Relaxed surfaces of Mn2Fe21B6 (Fm-3m)

Miller indices refer to the conventional cell with roughly a = 10.6 Å. A slab's termination, or an adsorbate's site, needn't be the most stable one. Unless it was free, the lattice is the bulk crystal's, which may come from another functional.

A (111) slab (12 B, 42 Fe and 4 Mn atoms, net moment 77.3 μB), relaxed in RPBE with the first 39 atoms held:
58
Lattice="7.5576 0 0 -3.7788 6.5451 0 0 0 25.1779" pbc="T T F"
Fe 2.034 1.175 5.969
Fe 5.523 1.175 5.969
Fe 3.779 4.196 5.969
Fe 0 2.757 6.193
Fe -1.391 5.166 6.193
Fe 1.391 5.166 6.193
B 3.779 0.181 6.527
B 2.047 3.182 6.527
B 5.511 3.182 6.527
Mn 0 0 6.796
Fe 3.779 2.182 7.322
Fe 0 4.363 8.19
Fe 2.488 0.062 8.265
Fe 5.069 0.062 8.265
Fe 1.298 2.124 8.265
Fe 6.259 2.124 8.265
Fe 2.589 4.359 8.265
Fe 4.969 4.359 8.265
Fe 0 0 9.206
Mn 3.779 2.182 9.801
B 0 1.96 9.961
B -2.082 5.565 9.961
B 2.082 5.565 9.961
Fe -1.291 3.618 10.36
Fe 1.291 3.618 10.36
Fe 0 5.854 10.36
Fe 1.773 1.024 10.621
Fe 5.785 1.024 10.621
Fe 3.779 4.498 10.621
Fe 0 2.047 12.057
Fe -2.006 5.521 12.057
Fe 2.006 5.521 12.057
Fe 3.779 0.691 12.318
Fe 2.488 2.927 12.318
Fe 5.07 2.927 12.318
B 1.697 0.98 12.717
B 5.861 0.98 12.717
B 3.779 4.585 12.717
Mn 0 4.363 12.877
Fe 0 0 13.473
Fe -1.19 2.186 14.415
Fe 1.19 2.186 14.415
Fe -2.48 4.422 14.415
Fe 2.48 4.422 14.415
Fe -1.291 6.482 14.415
Fe 1.291 6.482 14.415
Fe 3.779 2.182 14.487
Fe 0 4.363 15.359
Mn 0 0 15.892
B -1.731 3.364 16.156
B 1.731 3.364 16.156
B 0 6.362 16.156
Fe 2.399 1.385 16.495
Fe 5.159 1.385 16.495
Fe 3.779 3.775 16.495
Fe 0 2.352 16.714
Fe -1.742 5.369 16.714
Fe 1.742 5.369 16.714

A (111) slab with H added as an adsorbate (12 B, 42 Fe, 1 H and 4 Mn atoms, net moment 89.3 μB), relaxed in r2SCAN with the first 29 atoms held:
59
Lattice="7.5499 0 0 -3.7749 6.5384 0 0 0 25.1802" pbc="T T F"
Fe 2.095 1.21 5.975
Fe 5.455 1.21 5.975
Fe 3.775 4.119 5.975
Fe 0 2.646 6.137
Fe -1.484 5.216 6.137
Fe 1.484 5.216 6.137
B 3.775 0.119 6.55
B 1.99 3.21 6.55
B 5.56 3.21 6.55
Mn 0 0 6.745
Fe 3.775 2.179 7.361
Fe 0 4.359 8.135
Fe 2.466 0.051 8.26
Fe 5.084 0.051 8.26
Fe 1.278 2.11 8.26
Fe 6.272 2.11 8.26
Fe 2.586 4.377 8.26
Fe 4.963 4.377 8.26
Fe 0 0 9.227
Mn 3.775 2.179 9.814
B 0 1.961 9.971
B -2.077 5.558 9.971
B 2.077 5.558 9.971
Fe -1.29 3.614 10.361
Fe 1.29 3.614 10.361
Fe 0 5.848 10.361
Fe 1.75 1.01 10.627
Fe 5.8 1.01 10.627
Fe 3.775 4.517 10.627
Fe 0 2.021 12.056
Fe -2.025 5.528 12.056
Fe 2.025 5.528 12.056
Fe 3.775 0.684 12.299
Fe 2.48 2.927 12.299
Fe 5.07 2.927 12.299
B 1.701 0.982 12.709
B 5.849 0.982 12.709
B 3.775 4.575 12.708
Mn 0 4.359 12.87
Fe 0 0 13.449
Fe -1.192 2.162 14.424
Fe 1.192 2.162 14.424
Fe 3.775 2.179 14.424
Fe -2.499 4.425 14.424
Fe 2.499 4.425 14.424
Fe -1.307 6.49 14.424
Fe 1.307 6.49 14.424
Fe 0 4.359 15.327
Mn 0 0.001 15.929
B -1.737 3.356 16.122
B 1.737 3.356 16.122
B 0 6.365 16.122
Fe 2.409 1.391 16.559
Fe 5.141 1.391 16.559
Fe 3.775 3.756 16.559
Fe 0 2.387 16.692
Fe -1.708 5.345 16.692
Fe 1.708 5.345 16.692
H 3.775 2.18 17.439

A (111) slab with H added as an adsorbate (12 B, 42 Fe, 1 H and 4 Mn atoms, net moment 89.7 μB), relaxed in r2SCAN with the first 29 atoms held:
59
Lattice="7.5499 0 0 -3.7749 6.5384 0 0 0 25.1802" pbc="T T F"
Fe 2.095 1.21 5.975
Fe 5.455 1.21 5.975
Fe 3.775 4.119 5.975
Fe 0 2.646 6.137
Fe -1.484 5.216 6.137
Fe 1.484 5.216 6.137
B 3.775 0.119 6.55
B 1.99 3.21 6.55
B 5.56 3.21 6.55
Mn 0 0 6.745
Fe 3.775 2.179 7.361
Fe 0 4.359 8.135
Fe 2.466 0.051 8.26
Fe 5.084 0.051 8.26
Fe 1.278 2.11 8.26
Fe 6.272 2.11 8.26
Fe 2.586 4.377 8.26
Fe 4.963 4.377 8.26
Fe 0 0 9.227
Mn 3.775 2.179 9.814
B 0 1.961 9.971
B -2.077 5.558 9.971
B 2.077 5.558 9.971
Fe -1.29 3.614 10.361
Fe 1.29 3.614 10.361
Fe 0 5.848 10.361
Fe 1.75 1.01 10.627
Fe 5.8 1.01 10.627
Fe 3.775 4.517 10.627
Fe 0 2.006 12.042
Fe -2.022 5.522 12.053
Fe 2.022 5.526 12.051
Fe 3.775 0.706 12.344
Fe 2.48 2.919 12.315
Fe 5.068 2.92 12.318
B 1.693 0.963 12.703
B 5.857 0.968 12.705
B 3.777 4.568 12.715
Mn 0 4.349 12.864
Fe 3.772 6.525 13.462
Fe 1.167 2.138 14.388
Fe -1.178 2.15 14.393
Fe -2.469 4.411 14.418
Fe 2.471 4.413 14.401
Fe -1.294 6.489 14.435
Fe 1.299 6.499 14.438
Fe 3.762 2.267 14.604
Fe 0.022 4.323 15.327
Mn 3.777 6.464 15.943
B 1.816 3.242 16.072
B -1.784 3.254 16.101
B 0.016 6.303 16.183
Fe 2.33 1.241 16.531
Fe 5.247 1.258 16.549
Fe 3.787 3.755 16.593
Fe 0.016 2.354 16.66
Fe -1.678 5.248 16.717
Fe 1.726 5.23 16.719
H 3.307 5.11 17.508

A (111) slab with H added as an adsorbate (12 B, 42 Fe, 1 H and 4 Mn atoms, net moment 89.6 μB), relaxed in r2SCAN with the first 29 atoms held:
59
Lattice="7.5499 0 0 -3.7749 6.5384 0 0 0 25.1802" pbc="T T F"
Fe 2.095 1.21 5.975
Fe 5.455 1.21 5.975
Fe 3.775 4.119 5.975
Fe 0 2.646 6.137
Fe -1.484 5.216 6.137
Fe 1.484 5.216 6.137
B 3.775 0.119 6.55
B 1.99 3.21 6.55
B 5.56 3.21 6.55
Mn 0 0 6.745
Fe 3.775 2.179 7.361
Fe 0 4.359 8.135
Fe 2.466 0.051 8.26
Fe 5.084 0.051 8.26
Fe 1.278 2.11 8.26
Fe 6.272 2.11 8.26
Fe 2.586 4.377 8.26
Fe 4.963 4.377 8.26
Fe 0 0 9.227
Mn 3.775 2.179 9.814
B 0 1.961 9.971
B -2.077 5.558 9.971
B 2.077 5.558 9.971
Fe -1.29 3.614 10.361
Fe 1.29 3.614 10.361
Fe 0 5.848 10.361
Fe 1.75 1.01 10.627
Fe 5.8 1.01 10.627
Fe 3.775 4.517 10.627
Fe -2.038 5.536 12.045
Fe 0 2.026 12.053
Fe 2.021 5.526 12.053
Fe 3.768 0.683 12.306
Fe 2.496 2.918 12.335
Fe 5.067 2.933 12.306
B 1.688 0.988 12.711
B 5.84 0.987 12.716
B 3.764 4.582 12.711
Mn -0.009 4.364 12.878
Fe 7.538 0.007 13.455
Fe -1.183 2.198 14.405
Fe 1.202 2.175 14.447
Fe -2.498 4.448 14.397
Fe 2.492 4.41 14.447
Fe -1.326 6.478 14.397
Fe 1.28 6.464 14.405
Fe 3.833 2.146 14.529
Fe -0.021 4.371 15.362
Mn 7.527 0.013 15.902
B -1.836 3.366 16.102
B -0.058 6.445 16.102
B 1.657 3.402 16.227
Fe 2.267 1.395 16.536
Fe 5.103 1.413 16.53
Fe 3.7 3.877 16.536
Fe -0.1 2.392 16.729
Fe -1.733 5.359 16.682
Fe 1.654 5.429 16.729
H 6.379 0.676 17.367

A (111) slab (12 B, 42 Fe and 4 Mn atoms, net moment 89.9 μB), relaxed in r2SCAN with the first 29 atoms held:
58
Lattice="7.5499 0 0 -3.7749 6.5384 0 0 0 25.1802" pbc="T T F"
Fe 2.095 1.21 5.975
Fe 5.455 1.21 5.975
Fe 3.775 4.119 5.975
Fe 0 2.646 6.137
Fe -1.484 5.216 6.137
Fe 1.484 5.216 6.137
B 3.775 0.119 6.55
B 1.99 3.21 6.55
B 5.56 3.21 6.55
Mn 0 0 6.745
Fe 3.775 2.179 7.361
Fe 0 4.359 8.135
Fe 2.466 0.051 8.26
Fe 5.084 0.051 8.26
Fe 1.278 2.11 8.26
Fe 6.272 2.11 8.26
Fe 2.586 4.377 8.26
Fe 4.963 4.377 8.26
Fe 0 0 9.227
Mn 3.775 2.179 9.814
B 0 1.961 9.971
B -2.077 5.558 9.971
B 2.077 5.558 9.971
Fe -1.29 3.614 10.361
Fe 1.29 3.614 10.361
Fe 0 5.848 10.361
Fe 1.75 1.01 10.627
Fe 5.8 1.01 10.627
Fe 3.775 4.517 10.627
Fe 0 2.022 12.051
Fe -2.024 5.528 12.05
Fe 2.024 5.528 12.05
Fe 3.775 0.692 12.32
Fe 2.486 2.923 12.32
Fe 5.063 2.923 12.32
B 1.696 0.979 12.705
B 5.854 0.979 12.705
B 3.775 4.58 12.705
Mn 0 4.359 12.857
Fe 0 0 13.446
Fe -1.187 2.161 14.415
Fe 1.187 2.161 14.415
Fe -2.497 4.43 14.415
Fe 2.497 4.43 14.415
Fe -1.31 6.486 14.415
Fe 1.31 6.486 14.415
Fe 3.775 2.179 14.551
Fe 0 4.359 15.311
Mn 0 0.001 15.924
B -1.785 3.329 16.122
B 1.785 3.329 16.122
B 0 6.42 16.122
Fe 2.288 1.321 16.528
Fe 5.262 1.321 16.528
Fe 3.775 3.896 16.527
Fe 0 2.422 16.703
Fe -1.678 5.328 16.703
Fe 1.678 5.328 16.703
